Relaxed structures: Ce2FeGe4

A uniaxial stress strained Ce2FeGe4 along [100]. Positive strain is tensile. Indices refer to the conventional cell of the ordered crystal (Amm2). The atoms and the rest of the lattice relaxed, so that the only stress is the imposed one.

Ce2FeGe4 (Amm2), -2% uniaxial strain along [100], spin-polarized, relaxed in PBEsol:
{"group": "Amm2", "cell": {"a": 4.037, "b": 4.168, "c": 16.025}, "sites": [["Ce", "2a", 0, 0, 0.002], ["Ce", "2b", 0.5, 0, 0.2142], ["Fe", "2a", 0, 0, 0.7973], ["Ge", "2a", 0, 0, 0.3661], ["Ge", "2a", 0, 0, 0.6536], ["Ge", "2b", 0.5, 0, 0.5524], ["Ge", "2b", 0.5, 0, 0.8673]]}

Ce2FeGe4 (Amm2), -1% uniaxial strain along [100], spin-polarized, relaxed in PBEsol:
{"group": "Amm2", "cell": {"a": 4.078, "b": 4.168, "c": 15.938}, "sites": [["Ce", "2a", 0, 0, 0.0022], ["Ce", "2b", 0.5, 0, 0.2139], ["Fe", "2a", 0, 0, 0.7982], ["Ge", "2a", 0, 0, 0.3662], ["Ge", "2a", 0, 0, 0.6537], ["Ge", "2b", 0.5, 0, 0.5517], ["Ge", "2b", 0.5, 0, 0.8671]]}

Ce2FeGe4 (Amm2), +1% uniaxial strain along [100], spin-polarized, relaxed in PBEsol:
{"group": "Amm2", "cell": {"a": 4.16, "b": 4.167, "c": 15.787}, "sites": [["Ce", "2a", 0, 0, 0.0025], ["Ce", "2b", 0.5, 0, 0.2133], ["Fe", "2a", 0, 0, 0.7998], ["Ge", "2a", 0, 0, 0.3665], ["Ge", "2a", 0, 0, 0.6541], ["Ge", "2b", 0.5, 0, 0.5503], ["Ge", "2b", 0.5, 0, 0.8667]]}

Ce2FeGe4 (Amm2), +2% uniaxial strain along [100], spin-polarized, relaxed in PBEsol:
{"group": "Amm2", "cell": {"a": 4.201, "b": 4.166, "c": 15.72}, "sites": [["Ce", "2a", 0, 0, 0.9974], ["Ce", "2b", 0.5, 0, 0.787], ["Fe", "2a", 0, 0, 0.1995], ["Ge", "2a", 0, 0, 0.3458], ["Ge", "2a", 0, 0, 0.6334], ["Ge", "2b", 0.5, 0, 0.1335], ["Ge", "2b", 0.5, 0, 0.4504]]}

Ce2FeGe4 (Amm2), +2% uniaxial strain along [100], other dimensions held, spin-polarized, relaxed in PBEsol:
{"group": "Amm2", "cell": {"a": 4.201, "b": 4.167, "c": 15.86}, "sites": [["Ce", "2a", 0, 0, 0.9979], ["Ce", "2b", 0.5, 0, 0.7868], ["Fe", "2a", 0, 0, 0.2001], ["Ge", "2a", 0, 0, 0.3456], ["Ge", "2a", 0, 0, 0.6338], ["Ge", "2b", 0.5, 0, 0.1339], ["Ge", "2b", 0.5, 0, 0.4489]]}
